Relaxed structures from a DFT study of these cases:
- trichloro(cyclopentadienyl)hafnium adsorbed on a full inhibitor layer of aniline (bound by aniline → C6H6N* + ½ H2; 5.4 per nm²) on bare Cu(111)
- the reaction [C6H6N]* + HfCpCl3 → Cl* + [C6H6N]Hf(C5H5)Cl2 (HfCpCl3 = trichloro(cyclopentadienyl)hafnium) at a full inhibitor layer of aniline (bound by aniline → C6H6N* + ½ H2; 5.4 per nm²) on bare Cu(111)
- the reaction HfCpCl3 → HfCl3* + C5H5* (HfCpCl3 = trichloro(cyclopentadienyl)hafnium) at a full inhibitor layer of aniline (bound by aniline → C6H6N* + ½ H2; 5.4 per nm²) on bare Cu(111)
- trichloro(cyclopentadienyl)hafnium adsorbed on a full inhibitor layer of aniline (bound by aniline → C6H6N* + ½ H2; 5.4 per nm²), less one molecule per cell, on bare Cu(111)
- the reaction HfCpCl3 → Hf(C5H5)Cl2* + Cl* (HfCpCl3 = trichloro(cyclopentadienyl)hafnium) at a full inhibitor layer of aniline (bound by aniline → C6H6N* + ½ H2; 5.4 per nm²), less one molecule per cell, on bare Cu(111)
- the reaction HfCpCl3 → HfCl3* + C5H5* (HfCpCl3 = trichloro(cyclopentadienyl)hafnium) at a full inhibitor layer of aniline (bound by aniline → C6H6N* + ½ H2; 5.4 per nm²), less one molecule per cell, on bare Cu(111)
- the reaction [C6H6N]* + HfCpCl3 → Cl* + [C6H6N]Hf(C5H5)Cl2 (HfCpCl3 = trichloro(cyclopentadienyl)hafnium) at a full inhibitor layer of aniline (bound by aniline → C6H6N* + ½ H2; 5.4 per nm²), less one molecule per cell, on bare Cu(111)

They can include metastable forms and reference structures, such as a clean host or a free molecule. Learned potentials proposed many of the starting structures, and made any amorphous part.

A slab (C47Cl3Cu108H47HfN7), relaxed in r2SCAN+rVV10 with the first 54 atoms held:
213
Lattice="13.0813 0 0 -6.5407 11.3288 0 0 0 30" pbc="T T F"
Cu 2.907 0 6
Cu 7.267 0 6
Cu 11.628 0 6
Cu 0.727 1.259 6
Cu 5.087 1.259 6
Cu 9.448 1.259 6
Cu -1.454 2.518 6
Cu 2.907 2.518 6
Cu 7.267 2.518 6
Cu 0.727 3.776 6
Cu 5.087 3.776 6
Cu 9.448 3.776 6
Cu -1.454 5.035 6
Cu 2.907 5.035 6
Cu 7.267 5.035 6
Cu -3.634 6.294 6
Cu 0.727 6.294 6
Cu 5.087 6.294 6
Cu -1.454 7.553 6
Cu 2.907 7.553 6
Cu 7.267 7.553 6
Cu -3.634 8.811 6
Cu 0.727 8.811 6
Cu 5.087 8.811 6
Cu -5.814 10.07 6
Cu -1.453 10.07 6
Cu 2.907 10.07 6
Cu 1.454 0 8.056
Cu 5.814 0 8.056
Cu 10.174 0 8.056
Cu -0.727 1.259 8.056
Cu 3.634 1.259 8.056
Cu 7.994 1.259 8.056
Cu 1.454 2.518 8.056
Cu 5.814 2.518 8.056
Cu 10.174 2.518 8.056
Cu -0.727 3.776 8.056
Cu 3.634 3.776 8.056
Cu 7.994 3.776 8.056
Cu -2.907 5.035 8.056
Cu 1.454 5.035 8.056
Cu 5.814 5.035 8.056
Cu -0.727 6.294 8.056
Cu 3.634 6.294 8.056
Cu 7.994 6.294 8.056
Cu -2.907 7.553 8.056
Cu 1.454 7.553 8.056
Cu 5.814 7.553 8.056
Cu -5.087 8.811 8.056
Cu -0.727 8.811 8.056
Cu 3.634 8.811 8.056
Cu -2.907 10.07 8.056
Cu 1.454 10.07 8.056
Cu 5.814 10.07 8.056
Cu 8.678 0.015 10.094
Cu 6.539 1.208 10.103
Cu 10.888 1.244 10.082
Cu 2.19 1.28 10.135
Cu -0.004 2.472 10.108
Cu 4.357 2.502 10.093
Cu 8.72 2.517 10.093
Cu 6.494 3.75 10.115
Cu 10.88 3.731 10.114
Cu 2.19 3.775 10.105
Cu -0.004 5.037 10.111
Cu 4.324 5.001 10.145
Cu 8.71 4.997 10.075
Cu -2.188 6.244 10.08
Cu 2.185 6.31 10.127
Cu 6.536 6.27 10.056
Cu 0.025 7.536 10.145
Cu 4.357 7.537 10.081
Cu -4.349 7.551 10.104
Cu -2.19 8.778 10.08
Cu 2.156 8.797 10.087
Cu 6.513 8.784 10.105
Cu -4.341 10.048 10.119
Cu -0.042 10.038 10.142
Cu 4.361 10.041 10.062
Cu -6.516 11.325 10.092
Cu -2.22 11.293 10.123
Cu 0.74 3.725 12.045
Cu -1.453 7.451 12.047
Cu 2.9 10.16 11.99
Cu 5.101 11.29 12.044
Cu 5.09 1.196 12.06
Cu 9.447 1.263 12.145
Cu -1.408 2.439 12.139
Cu 7.24 2.456 12.078
Cu -1.472 4.948 12.142
Cu 7.23 5.017 12.087
Cu 9.415 6.24 12.079
Cu 5.123 6.26 12.06
Cu 7.269 7.492 12.091
Cu 3.006 7.661 12.134
Cu 7.258 9.997 12.063
Cu 2.846 0.046 12.188
Cu 0.737 1.207 12.241
Cu 2.994 2.608 12.187
Cu 9.342 3.78 12.175
Cu 2.848 5.147 12.195
Cu -3.662 8.698 12.245
Cu 0.761 8.777 12.206
Cu 5.134 8.809 12.221
Cu -1.593 9.988 12.157
Cu 5.141 3.744 12.285
Cu 0.7 6.267 12.26
Cu 0.663 11.269 12.277
N 3.902 8.574 13.79
N 0.456 9.974 13.821
N 1.854 0.715 13.862
N 4.006 3.321 13.885
N 1.908 5.948 13.863
N -2.695 9.344 13.865
H 3.415 9.44 14.028
H -0.465 9.574 14.003
H 3.539 4.19 14.138
H -1.746 6.823 14.094
H 2.335 6.853 14.057
H 7.287 9.556 14.073
H 2.336 1.559 14.166
C -1.509 2.665 14.244
C -1.775 4.071 14.196
H 5.158 6.212 14.181
H -3.111 10.225 14.158
H 5.332 0.966 14.264
C 10.332 1.986 14.274
C 9.286 2.969 14.288
C 9.889 4.255 14.251
H 0.939 3.515 14.383
H -1.039 4.826 14.432
H 10.239 0.941 14.527
H -0.571 2.195 14.502
H 8.246 2.792 14.532
H 9.38 5.168 14.537
H 8.246 0.778 14.578
C 1.476 0.033 15.03
C -1.87 7.345 15.047
C 4.33 8.034 15.008
C -2.39 8.645 15.04
C -5.625 10.08 15.02
C 4.362 2.713 15.099
C 1.589 5.414 15.117
C 4.944 6.782 15.09
C 1.012 10.19 15.096
C 5.022 1.481 15.177
C 1.06 4.132 15.273
C 8.197 0.06 15.384
H 0.294 8.355 15.948
H 6.797 8.395 16.145
C 0.804 9.287 16.145
H -1.119 5.708 16.22
C -1.523 6.711 16.232
H 2.274 7.143 16.195
C 4.114 8.739 16.202
C 7.175 9.408 16.196
H 3.68 9.731 16.156
C 1.724 0.617 16.282
H 2.208 1.584 16.323
C 4.014 3.338 16.311
H 3.516 4.296 16.288
H 5.756 5.269 16.335
C 1.827 6.164 16.281
C 5.285 6.239 16.315
C -2.587 9.263 16.287
H -3.011 10.257 16.319
C 5.286 0.893 16.407
N 8.372 6.05 16.361
H 8.785 6.983 16.373
H -0.76 11.263 16.444
C 0.696 3.658 16.524
H 0.241 2.681 16.613
C 8.625 0.368 16.668
H 9.113 1.317 16.858
H 7.491 3.633 16.936
C 4.435 8.181 17.428
C 1.208 9.601 17.434
C -5.694 10.016 17.429
C 4.28 2.746 17.534
C 1.511 5.667 17.533
C 5.015 6.919 17.498
C -1.68 7.355 17.453
C -2.227 8.634 17.466
C -5.15 11.294 17.461
C 4.91 1.509 17.595
C 8.134 5.636 17.554
Cl 10.675 3.392 17.65
C 0.92 4.415 17.667
C 1.852 10.805 17.709
C 7.578 4.301 17.786
H 1.016 8.889 18.229
H 4.236 8.748 18.331
H 7.139 9.491 18.344
H 1.588 0.459 18.407
H 3.974 3.263 18.438
H 1.721 6.274 18.407
H -1.378 6.863 18.37
H -2.371 9.163 18.404
H 5.106 1.019 18.543
H 5.261 6.472 18.455
H 0.636 4.033 18.64
H -4.088 7.261 18.735
H 2.166 11.049 18.717
C 8.421 6.344 18.801
C 7.054 3.921 19.007
H 6.601 2.941 19.095
Hf 9.507 4.084 19.534
C 7.879 5.959 20.019
C 7.221 4.72 20.169
Cl 9.232 2.101 20.731
Cl -2.025 5.257 20.831
H 8.064 6.571 20.896
H 6.827 4.402 21.123

A slab (C36ClCu108H36N6), relaxed in r2SCAN+rVV10 with the first 54 atoms held:
187
Lattice="13.0813 0 0 -6.5407 11.3288 0 0 0 30" pbc="T T F"
Cu 2.907 0 6
Cu 7.267 0 6
Cu 11.628 0 6
Cu 0.727 1.259 6
Cu 5.087 1.259 6
Cu 9.448 1.259 6
Cu -1.454 2.518 6
Cu 2.907 2.518 6
Cu 7.267 2.518 6
Cu 0.727 3.776 6
Cu 5.087 3.776 6
Cu 9.448 3.776 6
Cu -1.454 5.035 6
Cu 2.907 5.035 6
Cu 7.267 5.035 6
Cu -3.634 6.294 6
Cu 0.727 6.294 6
Cu 5.087 6.294 6
Cu -1.454 7.553 6
Cu 2.907 7.553 6
Cu 7.267 7.553 6
Cu -3.634 8.811 6
Cu 0.727 8.811 6
Cu 5.087 8.811 6
Cu -5.814 10.07 6
Cu -1.453 10.07 6
Cu 2.907 10.07 6
Cu 1.454 0 8.056
Cu 5.814 0 8.056
Cu 10.174 0 8.056
Cu -0.727 1.259 8.056
Cu 3.634 1.259 8.056
Cu 7.994 1.259 8.056
Cu 1.454 2.518 8.056
Cu 5.814 2.518 8.056
Cu 10.174 2.518 8.056
Cu -0.727 3.776 8.056
Cu 3.634 3.776 8.056
Cu 7.994 3.776 8.056
Cu -2.907 5.035 8.056
Cu 1.454 5.035 8.056
Cu 5.814 5.035 8.056
Cu -0.727 6.294 8.056
Cu 3.634 6.294 8.056
Cu 7.994 6.294 8.056
Cu -2.907 7.553 8.056
Cu 1.454 7.553 8.056
Cu 5.814 7.553 8.056
Cu -5.087 8.811 8.056
Cu -0.727 8.811 8.056
Cu 3.634 8.811 8.056
Cu -2.907 10.07 8.056
Cu 1.454 10.07 8.056
Cu 5.814 10.07 8.056
Cu 8.708 0.006 10.076
Cu 6.525 1.236 10.071
Cu 10.885 1.236 10.088
Cu 2.189 1.271 10.144
Cu -0.014 2.468 10.126
Cu 4.355 2.497 10.096
Cu 8.716 2.51 10.09
Cu 10.891 3.739 10.083
Cu 2.188 3.765 10.101
Cu 6.494 3.761 10.119
Cu 0.013 5.034 10.079
Cu 4.322 5.001 10.142
Cu 8.726 4.999 10.093
Cu -2.189 6.279 10.059
Cu 2.187 6.308 10.131
Cu 6.54 6.274 10.058
Cu 0.022 7.537 10.145
Cu 4.35 7.538 10.096
Cu -4.345 7.571 10.104
Cu -2.187 8.802 10.111
Cu 2.153 8.79 10.12
Cu 6.509 8.785 10.113
Cu 4.365 10.03 10.083
Cu -4.352 10.063 10.119
Cu -6.524 11.323 10.096
Cu -0.036 10.024 10.165
Cu -2.211 11.282 10.162
Cu 0.706 3.721 12.046
Cu -1.464 5.005 12.041
Cu 2.9 10.141 12.022
Cu 7.255 0.006 12.096
Cu 5.118 1.188 12.079
Cu 9.422 1.245 12.148
Cu 7.253 2.495 12.085
Cu 11.639 2.482 12.141
Cu 7.281 5.007 12.097
Cu 5.134 6.242 12.052
Cu 9.433 6.257 12.089
Cu -1.455 7.471 12.052
Cu 7.293 7.501 12.084
Cu 7.245 10.002 12.074
Cu 5.091 11.291 12.066
Cu 2.844 0.048 12.208
Cu 2.99 2.583 12.172
Cu 9.421 3.794 12.172
Cu 2.834 5.111 12.184
Cu 0.692 6.258 12.215
Cu 3.001 7.62 12.189
Cu -3.639 8.766 12.227
Cu 0.697 1.211 12.254
Cu 5.141 3.751 12.276
Cu 0.767 8.839 12.273
Cu 5.125 8.796 12.26
Cu -1.453 9.988 12.328
N 3.959 3.31 13.835
N 1.772 5.755 13.838
N 1.818 0.743 13.852
H -2.101 6.76 13.939
N 4.048 8.302 13.861
N -2.693 9.409 13.859
Cl 10.191 2.525 14.031
H 0.311 3.452 14.011
H 5.732 6.17 13.981
H 5.38 1.003 14.133
H 3.475 4.165 14.109
H 2.223 6.615 14.149
H 7.299 9.565 14.089
H 2.133 11.012 14.129
H 2.259 1.61 14.154
N 0.682 8.743 14.16
H 3.503 9.097 14.192
H -3.063 10.298 14.191
H 0.115 7.961 14.477
C 5.364 6.531 14.948
C -2.211 7.241 14.92
C 1.431 0.073 15.027
C 4.359 2.691 15.032
C 0.5 3.967 14.96
C 1.238 5.154 14.988
C 4.507 7.635 15.007
C -2.519 8.604 14.996
C -5.654 10.115 15.028
C 5.074 1.492 15.065
C 1.865 10.645 15.124
C 1.071 9.485 15.237
H -1.859 5.398 15.944
H -0.588 2.486 16.047
H 6.501 5.058 15.997
H 9.458 0.891 16.108
C -0.019 3.405 16.117
C 5.829 5.904 16.092
C -2.095 6.45 16.052
C 8.847 0.007 16.243
C 1.441 5.755 16.241
H 6.759 8.447 16.177
C 7.116 9.466 16.21
C 1.64 0.69 16.27
C 5.433 0.901 16.265
H 2.084 1.676 16.302
C 4.021 3.284 16.259
H 3.466 4.214 16.264
H 2.02 6.67 16.298
C 4.126 8.086 16.283
C -2.699 9.151 16.276
H -0.557 11.299 16.255
H 3.491 8.958 16.372
H -2.946 10.201 16.373
C 0.714 9.082 16.548
H 0.08 8.211 16.669
C 5.437 6.356 17.349
C -2.289 7.007 17.312
C 0.197 4.009 17.351
C 0.931 5.19 17.399
C 4.581 7.45 17.429
C -2.593 8.361 17.409
C -5.786 10.102 17.434
C 1.29 0.055 17.453
C 5.09 1.496 17.475
C 4.386 2.695 17.46
C 1.969 10.905 17.522
C 1.161 9.775 17.657
H 5.798 5.866 18.244
H -2.206 6.39 18.199
H -0.202 3.566 18.255
H 1.109 5.686 18.348
H 8.858 0.116 18.393
H 1.46 0.568 18.393
H 5.377 1.03 18.41
H 4.109 3.183 18.389
H 4.27 7.831 18.395
H -2.755 8.817 18.38
H 7.044 9.588 18.354
H 0.867 9.432 18.644

A molecule (C11Cl2H11HfN), relaxed in r2SCAN+rVV10:
26
C11Cl2H11HfN
N 0.997 -0.86 -0.737
C 1.51 -0.271 0.414
C 2.171 -1.023 1.394
C 2.651 -0.416 2.545
C 2.48 0.949 2.75
C 1.837 1.705 1.776
C 1.365 1.108 0.617
H 1.39 -1.786 -0.884
H 2.297 -2.09 1.248
H 3.159 -1.016 3.29
H 2.854 1.419 3.65
H 1.718 2.773 1.911
H 0.913 1.711 -0.164
Hf -0.584 -0.494 -1.963
C -1.862 -0.146 0.132
C -2.012 1.036 -0.628
C -2.762 0.721 -1.79
C -3.072 -0.655 -1.747
C -2.508 -1.195 -0.565
H -1.317 -0.236 1.06
H -1.612 2.007 -0.38
H -3.019 1.409 -2.58
H -3.607 -1.211 -2.502
H -2.547 -2.23 -0.261
Cl -0.601 -2.467 -3.228
Cl 0.159 1.252 -3.357
